Relaxed point defects in Al2CdGeAs4 (I-4)

Each is one defect in a periodic cell, named by the atoms that it adds and removes. Nearby atoms may have rearranged, and its site needn't be the most stable one. Unless it was free, the lattice is the bulk crystal's, which may come from another functional.

One interstitial H atom (Al12As24Cd6Ge6H, charge +1), loosely relaxed in r2SCAN+rVV10:
49
Lattice="2.872 -8.616 -5.7609 2.872 8.616 -5.7609 8.616 -2.872 5.7609" pbc="T T T"
Ge 8.601 -0.014 -8.656
Al 5.751 -2.882 -8.642
As 7.255 -4.281 -7.275
As 4.219 -1.507 -7.272
As 9.973 -1.49 -7.271
As 7.265 1.495 -7.28
As 4.254 4.276 -7.262
Cd 5.734 -5.738 -5.761
Al 2.878 -2.869 -5.758
Al 8.627 -2.896 -5.824
Cd 5.758 -0.013 -5.817
As 7.223 -1.571 -4.352
As 4.21 1.477 -4.364
As 7.224 -7.244 -4.264
As 4.247 -4.225 -4.279
As 9.934 -4.213 -4.25
As 12.977 -1.527 -4.289
As 10 1.523 -4.314
As 7.227 4.229 -4.328
As 4.248 7.241 -4.295
Al 8.656 -0.084 -3.024
Ge 5.644 2.901 -3.024
Al 2.866 -5.747 -2.899
Ge 5.755 -2.885 -2.895
Ge 11.487 -2.873 -2.887
Al 2.862 0.003 -2.895
Al 8.584 5.736 -2.899
Al 8.599 -5.759 -2.848
As 6.976 1.261 -1.707
As 10.14 -7.124 -1.482
As 7.105 -4.35 -1.48
As 10.122 -1.377 -1.529
As 4.462 -1.308 -1.526
As 1.367 1.369 -1.48
As 10.14 4.376 -1.526
H 7.972 2.377 -1.336
Cd 2.914 -2.805 -0.056
Al 11.495 -0.001 -0.073
Cd 8.622 -8.629 -0.016
Al 5.742 -5.747 -0.029
Cd 8.637 -2.865 -0.01
Al 0.007 -0.001 -0.002
Al 5.759 0.014 0.086
Cd 8.889 3.086 0.335
As 10.11 -4.391 1.478
As 7.14 -1.376 1.495
As 10.16 1.257 1.525
Ge 8.621 -5.76 2.863
Ge 8.602 -0.027 2.917

One interstitial H atom (Al12As24Cd6Ge6H, charge -1), loosely relaxed in r2SCAN+rVV10:
49
Lattice="2.872 -8.616 -5.7609 2.872 8.616 -5.7609 8.616 -2.872 5.7609" pbc="T T T"
Al 5.681 -2.812 -8.642
Al 5.72 2.847 -8.625
As 7.178 -4.148 -7.234
As 4.189 -1.466 -7.228
As 9.966 -1.472 -7.219
As 7.278 1.495 -7.249
As 4.223 4.253 -7.229
Al 2.888 -8.586 -5.761
Cd 5.73 0.032 -5.758
Cd 5.862 -5.817 -5.707
Al 2.878 -2.911 -5.749
Al 8.589 -2.826 -5.737
Cd 11.416 0.067 -5.682
Al 8.62 2.843 -5.696
As 7.39 -7.416 -4.367
As 4.246 -4.323 -4.304
As 7.158 -1.535 -4.26
As 12.956 -1.515 -4.285
As 4.242 1.569 -4.266
As 7.23 4.305 -4.307
As 4.234 7.288 -4.262
As 9.945 -4.197 -4.24
As 9.844 1.423 -4.125
Ge 5.787 -8.592 -2.907
Al 8.572 -5.793 -2.905
Ge 5.687 -2.936 -2.895
Ge 11.462 -2.85 -2.865
Al 2.86 0.008 -2.901
Ge 11.437 2.819 -2.881
Ge 5.664 3.048 -2.902
Al 8.607 5.758 -2.838
Al 8.295 -0.144 -2.562
As 10.103 -7.127 -1.466
As 7.082 -4.406 -1.477
As 4.389 -1.371 -1.541
As 10.144 -1.393 -1.451
As 1.395 1.402 -1.471
As 7.005 1.67 -1.503
As 10.158 4.383 -1.478
H 7.335 -0.954 -1.303
Al 6.059 -0.171 -0.246
Cd 8.65 -2.935 0.015
Cd 2.854 -2.801 -0.028
Al 11.47 0.016 0.016
Cd 8.622 2.965 0.047
As 10.121 -4.454 1.513
As 10.075 1.372 1.494
As 7.177 -1.418 1.552
Ge 8.609 -0.007 2.918
